Relaxed structures from a DFT study of interstitial H near the interface of amorphous SiO2 on amorphous InGaZnO4 (model 2)

They can include metastable forms and reference structures, such as a clean host or a free molecule. Learned potentials proposed many of the starting structures, and made any amorphous part.

A periodic cell (Ga20HIn20O150Si35Zn20, charge -1), relaxed in r2SCAN:
246
Lattice="11 0 0 0 11 0 0 0 26.7144" pbc="T T T"
In 10.951 8.989 0.047
O 7.023 1.492 0.223
In 8.602 5.796 0.159
O 3.49 9.025 0.151
Zn 9.129 1.248 0.363
Zn 0.072 3.809 0.426
O 7.322 3.994 0.571
O 6.765 6.886 0.725
O 6.774 9.47 0.952
O 9.738 10.5 1
Zn 5.952 0.21 1.078
Ga 2.524 10.473 1.091
Zn 2.601 7.494 1.22
O 9.664 7.697 1.266
O 9.953 4.86 1.658
O 3.93 6.216 1.679
O 4.212 0.07 1.767
O 1.381 9.131 1.775
Zn 2.637 2.375 1.893
O 9.462 2.248 2.039
O 1.374 3.892 1.965
O 1.653 0.777 2.207
H 8.218 5.793 2.346
In 8.455 9.148 2.283
Zn 10.677 6.504 2.418
Zn 10.602 0.593 2.492
In 7.814 3.468 2.616
In 5.706 6.583 2.566
O 1.476 6.822 2.949
O 3.799 3.345 2.993
In 2.812 5.162 3.18
O 6.586 1.958 3.343
In 10.834 3.502 3.324
O 7.306 7.702 3.548
Ga 4.498 10.304 3.459
Ga 1.589 8.591 3.623
O 8.945 10.688 3.586
O 6.582 5.005 3.749
O 3.477 8.796 3.71
O 6.295 10.226 3.76
Ga 8.35 6.04 3.915
Zn 4.893 2.391 4.204
Zn 1.881 0.866 4.338
O 0.152 1.693 4.268
O 9.094 4.135 4.325
Ga 7.394 0.632 4.353
O 4.348 6.269 4.434
O 9.972 6.796 4.404
O 3.815 0.648 4.52
O 0.878 10.023 4.614
O 1.518 4.652 5.062
Zn 6.76 8.734 5.149
Zn 10.095 0.164 5.15
Ga 5.614 5.161 5.395
Ga 3.651 7.713 5.448
O 1.728 7.792 5.546
O 8.581 1.348 5.607
O 4.51 3.647 5.744
In 0.247 6.255 6.008
O 4.94 9.02 6.002
Ga 2.668 3.639 6.158
O 6.572 6.723 6.182
O 8.163 9.599 6.174
O 6.095 1.003 6.261
O 2.329 1.801 6.338
In 9.012 3.258 6.327
O 7.023 4.226 6.418
In 4.239 0.089 6.537
Ga 1.028 9.472 6.462
O 10.933 10.981 6.935
O 3.905 6.673 7.047
O 9.523 5.31 7.068
Zn 7.781 0.391 7.263
Zn 6.105 2.714 7.277
Ga 7.699 5.78 7.333
O 2.616 9.9 7.288
Ga 0.839 1.486 7.44
O 10.811 3.001 7.43
Zn 5.493 7.744 7.515
O 10.806 8.351 7.463
Ga 8.992 8.844 7.588
O 2.697 4.109 7.943
O 8.021 2.261 8.105
O 1.007 6.123 8.157
Ga 2.903 5.947 8.377
O 8.182 7.384 8.37
O 4.362 0.616 8.619
Zn 10.918 4.543 8.585
O 8.325 10.125 8.819
Zn 3.287 2.5 8.876
O 5.357 3.071 9.021
O 1.606 1.43 9.12
O 7.159 5.234 9.094
O 5.364 8.726 9.089
Ga 0.605 7.818 9.206
In 3.482 9.709 9.183
O 2.52 7.741 9.568
Ga 8.575 2.709 9.773
O 4.115 5.75 9.827
Ga 8.678 6.182 9.829
Ga 5.61 4.652 9.931
Zn 9.813 10.579 10.004
O 9.477 4.393 10.13
O 0.467 9.571 10.055
O 9.909 1.511 10.221
O 10.301 7.065 10.262
In 7.012 8.971 10.291
In 5.248 1.344 10.424
Ga 0.646 2.003 10.549
O 3.652 2.623 10.868
O 1.022 3.8 10.908
O 7.328 2.184 11.084
Ga 3.655 7.089 11.136
O 3.464 10.583 11.078
O 7.848 7.142 11.19
O 6.085 10.64 11.328
O 8.722 9.751 11.538
Ga 2.728 3.911 11.684
O 5.862 4.753 11.77
In 1.538 10.113 11.756
Zn 10.563 4.705 11.896
O 5.261 7.864 11.889
O 0.881 1.097 12.125
In 9.638 7.959 12.25
O 2.952 5.691 12.259
O 2.673 8.268 12.301
In 7.665 0.44 12.397
Zn 6.903 3.402 12.66
In 6.658 6.431 12.776
In 4.384 9.655 12.763
O 10.743 6.309 12.88
Zn 1.434 7.051 13.187
O 0.281 9.065 13.334
O 6.208 1.827 13.482
O 2.61 3.418 13.464
O 8.06 4.751 13.528
O 10.327 3.481 13.616
O 8.139 7.597 13.844
O 2.428 10.493 13.821
O 8.986 0.756 13.855
In 0.94 2.123 13.895
O 5.581 10.469 14.219
In 3.458 5.1 14.274
O 5.272 6.232 14.437
Si 1.125 9.861 14.507
Si 9.159 4.12 14.572
Si 5.62 0.992 14.751
O 0.158 0.077 15.025
O 2.159 6.512 15.113
Si 9.515 0.011 15.151
O 4.163 1.559 15.199
O 8.931 9.531 15.346
O 8.281 3.063 15.442
Si 8.154 8.131 15.368
O 1.636 2.476 15.747
O 9.842 5.042 15.745
Si 5.291 7.245 15.735
O 4.018 8.245 15.65
O 6.596 8.152 15.84
O 1.427 8.926 15.787
O 6.59 1.172 16.058
Si 3.171 2.417 16.119
Si 2.511 7.776 16.084
O 3.885 3.989 16.164
O 9.183 0.821 16.503
Si 7.975 1.889 16.502
O 8.884 7.272 16.51
O 5.084 6.228 16.982
Si 9.398 5.861 17.074
Si 4.647 4.745 17.442
O 3.199 1.913 17.643
O 2.545 7.526 17.668
O 5.917 3.906 17.895
O 8.226 5.103 17.897
O 7.975 2.455 18.016
O 10.562 6.174 18.156
O 0.782 0.72 18.386
Si 7.408 3.868 18.534
O 3.62 4.817 18.659
Si 2.043 1.729 18.75
O 1.408 3.146 19.202
Si 2.58 7.893 19.245
O 9.905 9.723 19.254
O 3.013 9.419 19.535
Si 10.88 0.014 19.552
Si 10.855 6.514 19.723
O 1.131 7.496 19.818
O 2.92 1.059 19.939
O 3.648 6.999 20.046
O 7.409 3.928 20.144
Si 3.786 5.404 20.169
O 9.93 1.108 20.3
O 9.685 7.39 20.449
O 0.123 5.087 20.468
Si 1.253 3.924 20.617
Si 9.295 8.961 20.605
O 0.979 10.512 20.647
Si 2.578 10.61 20.559
O 5.237 5.17 20.758
O 2.635 4.677 21.026
O 7.699 9.037 20.95
Si 6.516 4.448 21.403
Si 9.384 0.585 21.747
O 0.989 2.757 21.705
O 7.761 0.54 21.808
O 9.82 9.975 21.815
O 3.205 10.564 22.018
Si 7.237 10.025 22.193
O 5.966 3.2 22.264
O 7.292 5.504 22.31
O 5.644 9.881 22.295
O 10.014 1.515 22.898
Si 0.45 2.243 23.139
Si 4.431 10.632 23.05
O 9.69 5.135 23.198
O 8.744 7.485 23.342
O 4.958 1.102 23.445
Si 8.295 5.928 23.517
Si 5.398 2.636 23.652
O 7.848 9.816 23.687
O 1.329 1.224 24.05
O 0.473 3.532 24.079
O 1.1 6.044 24.066
O 4.048 3.397 24.179
Si 10.865 5.002 24.277
Si 8.851 8.729 24.375
O 3.907 9.929 24.393
O 6.546 2.844 24.789
O 3.297 7.353 24.772
O 10.316 9.183 24.807
O 7.724 5.638 24.968
Si 2.101 6.389 25.296
Si 4.022 8.669 25.39
O 5.602 8.35 25.477
Si 1.237 1.32 25.688
Si 3.521 3.544 25.707
O 10.369 5.08 25.804
O 8.164 8.283 25.791
O 2.751 4.96 25.853
O 2.483 2.344 26.197
O 10.873 1.989 26.287
O 1.505 10.843 26.278
Si 6.435 2.948 26.414
O 1.31 7.156 26.482
Si 6.756 8.252 26.573
O 4.825 3.253 26.672

A periodic cell (Ga20HIn20O150Si35Zn20, charge -1), relaxed in r2SCAN:
246
Lattice="11 0 0 0 11 0 0 0 26.7144" pbc="T T T"
O 3.575 9.078 0.15
Zn 9.037 0.993 0.192
O 6.996 1.311 0.204
O 7.194 3.854 0.512
Zn 10.709 3.457 0.573
H 10.081 7.51 0.643
O 6.844 6.916 0.745
O 9.806 10.424 1.028
O 6.973 9.476 1.094
Ga 2.611 10.543 1.094
Zn 2.73 7.639 1.336
Zn 6.113 0.217 1.528
O 9.459 2.351 1.627
O 4.036 6.272 1.653
O 1.464 9.214 1.727
Zn 2.269 2.596 1.754
O 4.252 0.009 1.875
O 0.943 4.053 1.987
O 9.097 5.393 1.989
Zn 10.7 6.687 2.017
O 1.606 0.864 2.102
Zn 10.565 0.842 2.415
In 7.835 3.294 2.541
In 8.643 9.275 2.519
In 5.777 6.659 2.568
O 1.47 6.798 2.825
O 3.549 3.383 2.881
In 2.847 5.291 3.143
O 6.481 1.838 3.227
O 10.283 8.267 3.191
O 8.86 0.066 3.529
O 7.514 7.565 3.527
Ga 1.122 8.601 3.541
Ga 4.439 10.179 3.548
O 6.726 5.021 3.588
Ga 8.521 5.896 3.743
O 3.322 8.744 3.679
O 6.292 10.168 3.773
In 10.991 3.897 3.853
Zn 4.739 2.376 3.955
Zn 1.877 0.882 4.183
O 0.197 1.845 4.205
O 8.936 3.774 4.283
O 4.419 6.285 4.401
O 3.791 0.651 4.488
Ga 7.276 0.662 4.504
O 10.217 5.93 4.479
O 0.882 10.175 4.628
Zn 10.128 0.322 5.086
O 1.645 4.683 5.104
Zn 6.771 8.634 5.127
Ga 5.708 5.15 5.273
Ga 3.531 7.76 5.335
O 1.58 7.843 5.491
O 4.582 3.619 5.567
O 8.56 1.327 5.733
O 4.879 9.053 5.892
Ga 2.79 3.633 6.133
O 8.17 9.542 6.105
O 6.095 0.976 6.229
In 0.268 6.318 6.191
O 6.528 6.746 6.177
O 2.396 1.819 6.388
In 8.964 3.272 6.381
O 6.996 4.261 6.406
Ga 0.994 9.537 6.428
In 4.173 0.14 6.51
O 10.903 0.031 6.942
O 3.757 6.781 6.976
Zn 6.079 2.721 7.232
O 9.459 5.324 7.211
Zn 7.792 0.405 7.315
O 2.584 9.916 7.278
Ga 0.848 1.519 7.418
O 10.841 3.057 7.378
Ga 7.637 5.821 7.357
Zn 5.372 7.796 7.425
O 10.788 8.353 7.468
Ga 8.964 8.851 7.563
O 2.816 4.146 7.896
O 7.975 2.31 8.138
O 0.997 6.094 8.23
Ga 2.906 5.973 8.356
O 8.123 7.437 8.405
O 4.354 0.63 8.593
Zn 10.864 4.524 8.649
O 8.306 10.149 8.786
Zn 3.274 2.513 8.857
O 5.353 3.073 8.992
O 5.332 8.74 9.032
O 1.588 1.469 9.114
O 7.128 5.25 9.103
Ga 0.589 7.844 9.226
In 3.462 9.728 9.158
O 2.498 7.767 9.569
Ga 8.529 2.726 9.808
O 4.124 5.793 9.792
Ga 8.661 6.186 9.819
Ga 5.58 4.647 9.923
Zn 9.781 10.595 9.993
O 0.437 9.593 10.05
O 9.88 1.527 10.206
O 9.434 4.396 10.18
In 6.986 8.941 10.239
O 10.278 7.076 10.258
In 5.231 1.348 10.4
Ga 0.615 2.014 10.541
O 3.655 2.659 10.845
O 0.989 3.817 10.885
O 7.289 2.171 11.099
Ga 3.639 7.102 11.115
O 3.44 10.605 11.055
O 7.831 7.136 11.187
O 6.054 10.624 11.289
O 8.686 9.744 11.504
Ga 2.696 3.916 11.665
In 1.522 10.129 11.74
O 5.834 4.747 11.765
Zn 10.531 4.7 11.919
O 5.249 7.868 11.856
O 0.861 1.111 12.114
O 2.934 5.696 12.229
In 9.614 7.964 12.238
O 2.663 8.281 12.288
In 7.612 0.408 12.396
Zn 6.872 3.398 12.667
In 4.371 9.66 12.726
In 6.64 6.428 12.758
O 10.724 6.317 12.876
Zn 1.42 7.054 13.156
O 0.264 9.076 13.306
O 2.585 3.423 13.444
O 6.177 1.825 13.481
O 8.041 4.737 13.533
O 10.309 3.463 13.613
O 8.941 0.709 13.847
O 8.121 7.587 13.834
O 2.41 10.508 13.801
In 0.932 2.115 13.897
In 3.45 5.101 14.244
O 5.563 10.465 14.19
O 5.259 6.237 14.418
Si 1.11 9.865 14.482
Si 9.141 4.1 14.571
Si 5.596 0.982 14.745
O 0.142 0.08 15.002
O 2.144 6.512 15.068
Si 9.5 10.98 15.138
O 4.146 1.555 15.209
O 8.269 3.034 15.436
Si 8.14 8.109 15.36
O 8.959 9.487 15.35
O 4.001 8.25 15.619
O 1.627 2.475 15.746
O 9.834 5.016 15.743
Si 5.277 7.256 15.713
O 6.578 8.168 15.818
O 1.411 8.924 15.757
O 6.576 1.137 16.046
Si 2.495 7.771 16.042
Si 3.16 2.426 16.123
O 3.863 4.004 16.149
O 9.169 0.786 16.49
Si 7.961 1.851 16.486
O 8.83 7.226 16.508
O 5.075 6.241 16.963
Si 9.396 5.836 17.073
Si 4.655 4.75 17.415
O 2.528 7.491 17.619
O 3.201 1.946 17.654
O 5.94 3.9 17.799
O 8.263 5.056 17.925
O 7.961 2.406 18.003
O 10.569 6.187 18.134
O 0.785 0.769 18.387
Si 7.4 3.824 18.503
O 3.678 4.804 18.672
Si 2.055 1.757 18.771
O 1.436 3.175 19.237
Si 2.588 7.9 19.183
O 9.905 9.758 19.235
O 3 9.44 19.424
Si 10.886 0.042 19.541
Si 10.869 6.535 19.698
O 1.153 7.504 19.788
O 2.928 1.062 19.952
O 3.679 7.035 19.986
O 7.338 3.849 20.106
Si 3.819 5.445 20.163
O 9.949 1.131 20.312
O 9.711 7.417 20.428
O 0.125 5.12 20.465
Si 2.587 10.585 20.51
Si 1.272 3.977 20.636
Si 9.321 8.985 20.59
O 0.988 10.504 20.613
O 5.261 5.239 20.79
O 7.732 9.041 20.948
O 2.651 4.748 21.024
Si 6.533 4.455 21.379
O 1 2.843 21.75
O 7.786 0.537 21.838
Si 9.408 0.598 21.758
O 9.849 9.989 21.807
O 3.226 10.426 21.952
O 7.459 5.495 22.163
Si 7.273 10.011 22.204
O 5.963 3.263 22.296
O 5.686 9.837 22.28
O 10.038 1.536 22.903
Si 4.438 10.565 22.994
Si 0.474 2.258 23.157
O 4.901 1.079 23.29
O 9.738 5.101 23.365
O 8.822 7.468 23.36
Si 8.334 5.921 23.459
Si 5.36 2.582 23.615
O 7.881 9.783 23.697
O 1.393 1.195 23.977
O 4.011 3.317 24.18
O 0.498 3.481 24.188
O 1.089 5.98 24.311
O 3.954 9.869 24.348
Si 8.914 8.725 24.388
Si 10.869 4.923 24.488
O 6.503 2.679 24.769
O 7.56 5.609 24.812
O 3.42 7.304 24.839
O 10.365 9.243 24.784
Si 2.227 6.353 25.419
Si 4.118 8.668 25.418
Si 1.221 1.236 25.612
O 5.716 8.45 25.564
Si 3.504 3.452 25.715
O 8.259 8.258 25.821
O 2.881 4.92 25.933
O 10.249 4.883 26.003
O 10.779 1.758 26.126
O 2.356 2.354 26.202
O 1.603 10.794 26.216
Si 6.369 2.731 26.39
O 1.474 7.152 26.584
O 4.77 3.017 26.664
In 8.324 5.599 26.702
Si 6.879 8.333 26.656
In 0.122 9.042 26.709

A periodic cell (Ga20HIn20O150Si35Zn20, charge -1), relaxed in r2SCAN:
246
Lattice="11 0 0 0 11 0 0 0 26.7144" pbc="T T T"
O 4.791 3.03 0
O 1.413 6.975 0.028
In 8.439 5.845 0.117
O 3.495 9.063 0.159
Zn 8.965 0.981 0.275
O 7 1.361 0.265
Zn 10.612 3.35 0.527
O 7.252 3.931 0.539
O 6.735 6.961 0.704
O 9.787 7.533 0.942
O 7.004 9.515 1.046
O 9.845 10.44 1.012
Ga 2.555 10.532 1.111
Zn 2.756 7.67 1.408
Zn 6.118 0.184 1.553
Zn 0.078 6.192 1.577
Zn 2.263 2.606 1.68
O 3.996 6.258 1.712
O 1.412 9.163 1.742
O 9.481 2.322 1.752
O 0.881 4.128 1.874
O 4.224 10.99 1.854
O 1.591 0.875 2.1
O 9.107 5.291 2.139
In 8.813 9.046 2.344
Zn 10.549 0.727 2.454
In 7.903 3.44 2.59
In 5.789 6.659 2.563
O 1.36 6.727 2.942
O 3.401 3.349 2.976
O 6.552 1.957 3.269
In 2.876 5.318 3.256
H 10.42 8.523 3.349
O 7.502 7.635 3.434
Ga 4.412 10.178 3.541
O 8.882 10.854 3.52
O 6.764 5.067 3.642
Ga 1.132 8.543 3.581
O 3.296 8.725 3.663
O 6.255 10.239 3.714
In 0.086 3.689 3.761
Ga 8.574 5.988 3.848
Zn 4.76 2.397 3.953
Zn 1.895 0.841 4.205
O 0.176 1.715 4.218
Ga 7.324 0.66 4.425
O 9.179 4.058 4.425
O 4.434 6.309 4.42
O 3.805 0.66 4.483
O 0.911 10.129 4.651
O 9.647 6.813 5.023
Zn 6.844 8.681 5.048
Zn 10.085 0.178 5.111
O 1.529 4.656 5.095
Ga 5.728 5.166 5.303
Ga 3.549 7.776 5.366
O 4.545 3.671 5.532
O 1.603 7.799 5.519
O 8.591 1.378 5.637
O 4.92 9.064 5.84
Ga 2.758 3.627 6.125
O 8.173 9.613 6.116
O 6.122 0.998 6.22
In 0.176 6.326 6.247
O 6.558 6.753 6.159
O 2.39 1.81 6.359
In 9.034 3.266 6.439
O 7.031 4.248 6.393
In 4.224 0.139 6.503
Ga 1.028 9.503 6.455
O 10.918 -0.001 6.945
O 3.807 6.798 6.993
Zn 7.812 0.395 7.262
Zn 6.14 2.714 7.252
Ga 7.696 5.828 7.318
O 2.631 9.907 7.265
Ga 0.874 1.477 7.429
O 10.894 3.022 7.442
O 9.492 5.24 7.375
Zn 5.443 7.816 7.398
O 10.824 8.361 7.512
Ga 8.993 8.843 7.533
O 2.827 4.144 7.88
O 8.016 2.27 8.135
O 1.03 6.092 8.246
Ga 2.932 5.976 8.347
O 8.156 7.435 8.375
O 4.379 0.632 8.587
Zn 10.955 4.485 8.739
Zn 3.303 2.512 8.845
O 8.337 10.137 8.773
O 5.378 3.071 8.991
O 5.369 8.758 9.004
O 1.635 1.425 9.116
O 7.134 5.264 9.07
In 3.495 9.729 9.159
Ga 0.613 7.834 9.251
O 2.528 7.779 9.58
Ga 8.557 2.699 9.815
O 4.126 5.774 9.795
Ga 8.682 6.156 9.791
Ga 5.607 4.656 9.908
Zn 9.798 10.576 9.989
O 0.45 9.574 10.084
O 9.913 1.506 10.202
O 9.421 4.368 10.231
In 7.023 8.936 10.215
O 10.298 7.042 10.257
In 5.246 1.344 10.406
Ga 0.648 1.993 10.528
O 3.662 2.656 10.834
O 0.997 3.817 10.835
O 7.307 2.146 11.096
Ga 3.65 7.099 11.115
O 3.461 10.605 11.056
O 7.851 7.122 11.164
O 6.07 10.609 11.282
O 8.703 9.731 11.505
Ga 2.703 3.923 11.644
O 5.862 4.739 11.752
O 5.266 7.857 11.842
In 1.546 10.126 11.756
Zn 10.527 4.678 11.932
O 0.884 1.112 12.113
O 2.94 5.696 12.222
In 9.632 7.944 12.223
O 2.687 8.28 12.305
In 7.621 0.386 12.4
Zn 6.897 3.39 12.655
In 6.659 6.422 12.743
In 4.4 9.65 12.716
O 10.745 6.302 12.877
Zn 1.429 7.062 13.168
O 0.279 9.062 13.319
O 2.583 3.429 13.425
O 6.19 1.825 13.478
O 8.053 4.721 13.548
O 10.319 3.443 13.62
O 8.139 7.575 13.825
O 2.412 10.516 13.812
O 8.931 0.681 13.868
In 0.952 2.102 13.9
In 3.456 5.101 14.236
O 5.573 10.467 14.186
O 5.267 6.237 14.406
Si 1.117 9.862 14.493
Si 9.155 4.08 14.583
Si 5.605 0.985 14.741
O 0.144 0.075 15.013
O 2.157 6.509 15.079
O 4.154 1.56 15.201
Si 9.504 10.957 15.155
Si 8.152 8.088 15.356
O 8.994 9.452 15.369
O 8.291 3.017 15.459
O 4.012 8.25 15.617
O 1.644 2.494 15.743
Si 5.288 7.256 15.701
O 9.854 4.997 15.752
O 6.585 8.175 15.795
O 1.425 8.924 15.771
O 6.574 1.136 16.05
Si 3.178 2.439 16.119
O 3.889 4.011 16.146
Si 2.51 7.77 16.05
O 9.161 0.757 16.51
Si 7.963 1.834 16.503
O 8.799 7.181 16.511
O 5.096 6.246 16.957
Si 9.413 5.814 17.082
Si 4.678 4.758 17.416
O 2.554 7.495 17.63
O 3.213 1.97 17.652
O 5.967 3.918 17.811
O 7.953 2.38 18.023
O 8.32 5.018 17.972
O 10.597 6.204 18.119
O 0.797 0.781 18.366
Si 7.417 3.807 18.532
O 3.701 4.804 18.675
Si 2.06 1.773 18.759
O 1.429 3.179 19.246
Si 2.613 7.898 19.195
O 9.912 9.773 19.202
O 3.028 9.437 19.444
Si 10.896 0.053 19.518
Si 10.881 6.546 19.688
O 1.174 7.504 19.796
O 2.935 1.075 19.933
O 3.702 7.027 19.997
O 7.335 3.829 20.138
Si 3.83 5.434 20.172
O 9.963 1.147 20.289
O 9.714 7.433 20.397
O 0.119 5.131 20.461
Si 2.598 10.602 20.5
Si 1.263 3.987 20.641
Si 9.316 8.999 20.55
O 0.999 10.512 20.59
O 5.255 5.201 20.829
O 7.724 9.058 20.899
O 2.644 4.753 21.022
Si 6.516 4.398 21.42
Si 9.398 0.607 21.723
O 7.772 0.551 21.775
O 0.989 2.871 21.775
O 9.846 10.001 21.767
O 3.239 10.495 21.944
Si 7.263 10.026 22.157
O 5.933 3.181 22.305
O 7.416 5.403 22.271
O 5.679 9.824 22.283
O 10.019 1.533 22.885
Si 4.432 10.545 23.013
Si 0.449 2.257 23.165
O 8.746 7.46 23.31
O 4.951 1.015 23.421
O 9.737 5.116 23.41
Si 8.314 5.906 23.525
O 7.913 9.825 23.634
Si 5.383 2.543 23.669
O 1.365 1.188 23.985
O 4.015 3.268 24.215
O 0.453 3.455 24.23
Si 8.88 8.715 24.335
O 3.844 9.804 24.306
O 1.082 5.953 24.375
Si 10.852 4.908 24.535
O 10.361 9.143 24.75
O 6.521 2.724 24.815
O 7.641 5.642 24.934
O 3.343 7.268 24.939
Si 4.042 8.663 25.427
Si 2.197 6.273 25.511
O 5.639 8.509 25.548
Si 1.194 1.202 25.618
Si 3.523 3.402 25.748
O 8.16 8.314 25.736
O 2.876 4.853 25.984
O 10.746 1.711 26.138
O 10.284 4.891 26.076
O 2.362 2.302 26.227
O 1.564 10.757 26.216
Si 6.414 2.805 26.445
Si 6.82 8.382 26.62
In 0.052 8.999 26.694

A periodic cell (Ga20HIn20O150Si35Zn20, net moment 1 μB), relaxed in r2SCAN:
246
Lattice="11 0 0 0 11 0 0 0 26.7144" pbc="T T T"
In 8.289 5.69 0.015
O 1.29 6.988 0.029
O 6.941 1.371 0.149
O 3.528 9.101 0.147
In 10.983 9.094 0.075
Zn 8.953 1.118 0.221
O 7.2 3.886 0.515
Zn 10.642 3.424 0.563
O 6.665 6.868 0.694
O 6.821 9.447 0.894
Zn 5.88 0.103 1.042
O 9.735 10.559 0.998
Ga 2.521 10.567 1.131
Zn 2.724 7.649 1.271
O 9.828 7.822 1.304
O 9.462 2.379 1.747
Zn 2.272 2.621 1.704
O 3.936 6.275 1.714
Zn 10.992 6.288 1.651
O 4.203 0.049 1.834
O 1.463 9.171 1.805
O 0.902 4.165 1.905
O 9.094 5.347 2
O 1.582 0.896 2.139
In 8.537 9.22 2.251
Zn 10.507 0.767 2.481
In 7.89 3.458 2.597
In 5.725 6.688 2.582
O 3.4 3.365 3.012
O 1.338 6.782 2.993
In 2.844 5.335 3.266
O 6.576 2.046 3.388
O 7.492 7.66 3.391
Ga 4.525 10.246 3.506
O 8.891 10.857 3.517
O 6.782 5.1 3.597
Ga 1.541 8.54 3.64
Ga 8.562 6.039 3.7
O 3.472 8.745 3.717
In 0.14 3.647 3.8
O 6.338 10.208 3.758
Zn 4.759 2.419 3.98
O 0.127 1.667 4.247
Zn 1.88 0.837 4.279
Ga 7.328 0.701 4.444
O 9.231 4.22 4.373
O 4.465 6.29 4.425
O 3.834 0.642 4.497
O 0.87 10 4.605
O 9.833 7.002 4.74
O 1.551 4.692 5.125
H 9.415 7.85 5.071
Zn 6.888 8.691 5.09
Zn 10.036 0.003 5.158
Ga 5.778 5.161 5.3
O 1.771 7.77 5.548
Ga 3.707 7.75 5.466
O 4.596 3.661 5.585
O 8.643 1.335 5.676
O 8.637 9.208 5.827
O 5.054 9.037 5.935
Ga 2.792 3.629 6.14
O 6.648 6.75 6.127
O 6.204 0.969 6.245
In 0.299 6.31 6.242
O 2.357 1.818 6.271
In 9.084 3.292 6.387
O 7.087 4.244 6.361
In 4.312 0.1 6.515
Ga 1.094 9.481 6.468
O 10.992 10.971 6.925
O 3.956 6.717 7.037
Zn 6.132 2.758 7.233
O 9.573 5.324 7.178
O 2.713 9.875 7.233
Ga 7.754 5.82 7.314
Zn 7.874 0.559 7.376
Ga 0.887 1.491 7.404
O 10.91 3.042 7.432
Zn 5.571 7.758 7.482
O 10.92 8.312 7.49
Ga 9.084 8.829 7.543
O 2.842 4.12 7.898
O 8.053 2.388 8.128
O 1.097 6.079 8.276
Ga 2.997 5.953 8.377
O 8.201 7.44 8.374
O 4.409 0.642 8.58
O 8.388 10.179 8.634
Zn 0.062 4.465 8.767
Zn 3.339 2.495 8.856
O 5.413 3.074 8.993
O 5.42 8.783 9.019
O 1.661 1.424 9.08
O 7.194 5.262 9.052
In 3.53 9.736 9.166
Ga 0.68 7.827 9.263
O 2.591 7.779 9.578
Ga 8.599 2.741 9.825
O 4.191 5.776 9.811
Ga 8.723 6.183 9.808
Ga 5.666 4.652 9.913
Zn 9.824 10.573 9.946
O 0.499 9.594 10.034
O 9.94 1.509 10.143
O 9.484 4.403 10.191
O 10.331 7.082 10.254
In 6.992 8.909 10.315
In 5.271 1.351 10.425
Ga 0.677 1.981 10.504
O 3.68 2.649 10.832
O 1.024 3.816 10.796
O 7.353 2.167 11.096
Ga 3.698 7.102 11.127
O 3.49 10.613 11.058
O 7.882 7.107 11.184
O 6.094 10.628 11.307
O 8.72 9.736 11.44
Ga 2.725 3.926 11.632
In 1.567 10.128 11.737
O 5.904 4.738 11.75
O 5.317 7.879 11.84
Zn 10.57 4.681 11.93
O 0.889 1.108 12.09
O 2.971 5.696 12.214
In 9.661 7.955 12.231
O 2.719 8.281 12.302
In 7.663 0.408 12.392
Zn 6.912 3.387 12.679
In 4.403 9.662 12.744
In 6.691 6.41 12.771
O 10.775 6.307 12.866
Zn 1.463 7.053 13.16
O 0.294 9.079 13.289
O 2.578 3.426 13.404
O 6.197 1.813 13.473
O 8.071 4.737 13.544
O 10.332 3.455 13.602
O 8.985 0.69 13.843
O 8.162 7.599 13.819
O 2.429 10.519 13.795
In 0.954 2.098 13.881
In 3.466 5.08 14.236
O 5.584 10.457 14.208
O 5.275 6.228 14.401
Si 1.134 9.863 14.476
Si 9.171 4.087 14.575
Si 5.614 0.979 14.745
O 0.169 0.072 15.01
O 2.17 6.498 15.065
Si 9.528 10.97 15.148
O 4.162 1.549 15.21
O 8.293 3.014 15.422
Si 8.168 8.101 15.355
O 8.988 9.478 15.362
O 4.024 8.238 15.62
O 1.641 2.48 15.724
Si 5.298 7.241 15.702
O 1.435 8.912 15.742
O 9.859 4.99 15.757
O 6.602 8.15 15.799
O 6.592 1.137 16.044
Si 2.516 7.76 16.037
Si 3.168 2.418 16.119
O 3.878 3.991 16.137
O 9.187 0.779 16.495
Si 7.979 1.844 16.484
O 8.852 7.207 16.496
O 5.099 6.223 16.951
Si 9.396 5.816 17.076
Si 4.652 4.744 17.409
O 2.531 7.487 17.617
O 3.175 1.95 17.655
O 5.916 3.881 17.836
O 8.241 5.05 17.913
O 7.968 2.404 17.997
O 10.556 6.16 18.153
O 0.747 0.777 18.39
Si 7.393 3.814 18.503
O 3.635 4.822 18.637
Si 2.021 1.765 18.764
O 1.396 3.176 19.246
Si 2.569 7.902 19.178
O 9.868 9.763 19.245
O 2.978 9.443 19.42
Si 10.852 0.046 19.544
Si 10.852 6.534 19.707
O 1.129 7.516 19.778
O 2.893 1.071 19.946
O 3.648 7.035 19.996
O 7.344 3.826 20.112
Si 3.792 5.442 20.134
O 9.916 1.126 20.335
O 9.688 7.414 20.432
O 0.117 5.132 20.499
Si 2.557 10.592 20.494
Si 1.255 3.979 20.644
Si 9.294 8.979 20.594
O 0.959 10.505 20.612
O 5.247 5.223 20.724
O 2.647 4.731 21.017
O 7.703 9.033 20.961
Si 6.487 4.426 21.349
Si 9.385 0.583 21.778
O 0.986 2.854 21.776
O 9.823 9.974 21.824
O 7.763 0.52 21.89
O 3.206 10.449 21.937
O 7.372 5.462 22.182
Si 7.247 9.989 22.223
O 5.873 3.239 22.255
O 5.658 9.83 22.326
O 10.021 1.521 22.924
Si 4.397 10.572 22.995
Si 0.451 2.254 23.168
O 8.82 7.386 23.347
O 4.874 1.069 23.351
O 9.63 4.979 23.383
Si 8.26 5.862 23.467
Si 5.303 2.595 23.601
O 7.858 9.714 23.711
O 1.36 1.189 24.008
O 3.941 3.314 24.172
O 0.473 3.47 24.223
O 0.934 5.999 24.347
O 3.849 9.879 24.338
Si 8.878 8.636 24.378
Si 10.768 4.881 24.497
O 6.444 2.765 24.751
O 7.503 5.59 24.838
O 10.317 9.136 24.84
O 3.168 7.341 24.906
O 5.571 8.335 25.439
Si 3.986 8.667 25.383
Si 2.054 6.31 25.474
Si 1.167 1.234 25.633
Si 3.448 3.454 25.704
O 8.156 8.127 25.771
O 2.776 4.9 25.927
O 10.19 4.891 26.038
O 10.73 1.782 26.142
O 2.335 2.327 26.232
O 1.506 10.785 26.263
Si 6.334 2.826 26.371
Si 6.734 8.232 26.529
O 4.729 3.087 26.668
